Relaxed point defects in ScHf5N5 (C2/m)

Each is one defect in a periodic cell, named by the atoms that it adds and removes. Nearby atoms may have rearranged, and its site needn't be the most stable one. Unless it was free, the lattice is the bulk crystal's, which may come from another functional.

Ag in place of one N atom (AgHf30N29Sc6), relaxed in r2SCAN:
66
Lattice="-3.0054 6.8058 -6.031 -6.0108 0 -12.062 -10.0875 0 -0.0012" pbc="T T T"
Hf -15.091 4.567 -15.089
N -12.044 2.271 -14.072
Hf -12.102 4.512 -14.055
Hf -7.025 2.282 -14.045
N -7.002 4.524 -14.042
Hf -14.046 2.267 -13.054
Hf -9.024 4.552 -13.067
N -8.988 2.273 -13.035
N -14.066 4.546 -13.044
N -16.09 2.309 -12.071
Sc -11.031 2.292 -12.073
Sc -6.016 4.538 -12.064
N -11.056 4.535 -12.049
Hf -12.898 0.002 -11.207
N -8.05 0.002 -11.082
N -13.051 2.285 -11.097
N -8.063 4.536 -11.079
Hf -13.066 4.558 -11.094
Hf -8.02 2.258 -11.039
Hf -10.017 0.002 -10.071
N -10.056 2.283 -10.067
Hf -15.013 2.507 -10.088
Hf -10.018 4.523 -10.072
N -15.092 4.622 -10.058
Ag -5.099 0.003 -10.048
Hf -12.086 2.243 -9.058
Hf -7.037 4.549 -9.04
Hf -7.29 0.002 -8.894
N -9.161 0.002 -7.966
Hf -9.097 2.298 -8.024
N -3.997 2.286 -8.01
N -9.038 4.539 -8.041
Hf -4.019 4.528 -8.014
Hf -3.968 0.002 -7.829
Hf -11.06 0.002 -7
N -6.035 0.002 -6.976
N -11.061 2.264 -7.013
Hf -6.018 2.258 -7.037
Hf -11.041 4.543 -7.022
N -5.982 4.537 -7.004
Sc -8.06 0.002 -5.999
N -3.008 0.002 -5.956
N -8.051 2.275 -6.018
Sc -3.01 2.272 -6.033
N -13.085 4.501 -6.04
Sc -8.025 4.518 -6.042
Hf -10.061 2.252 -5.063
N -10.046 4.525 -5.066
N -10.084 0.002 -5.035
Hf -5.073 0.002 -5.007
N -5.057 2.274 -5.048
Hf -5.015 4.552 -5.008
Hf -12.008 4.304 -4.057
Hf -12.049 0.002 -4.026
N -7.05 0.002 -4.032
N -12.087 2.189 -4.027
Hf -7.013 2.287 -4.041
N -7.051 4.527 -4.036
Hf -9.033 0.002 -3.027
Hf -4.031 2.261 -3.009
N -11.094 0.002 -2.057
Hf -6.048 0.002 -2.032
N -8.015 0.002 -1.032
Hf -3.009 0.002 -0.977
Sc -10.151 0.002 -0.213
N -4.976 0.002 -0.045
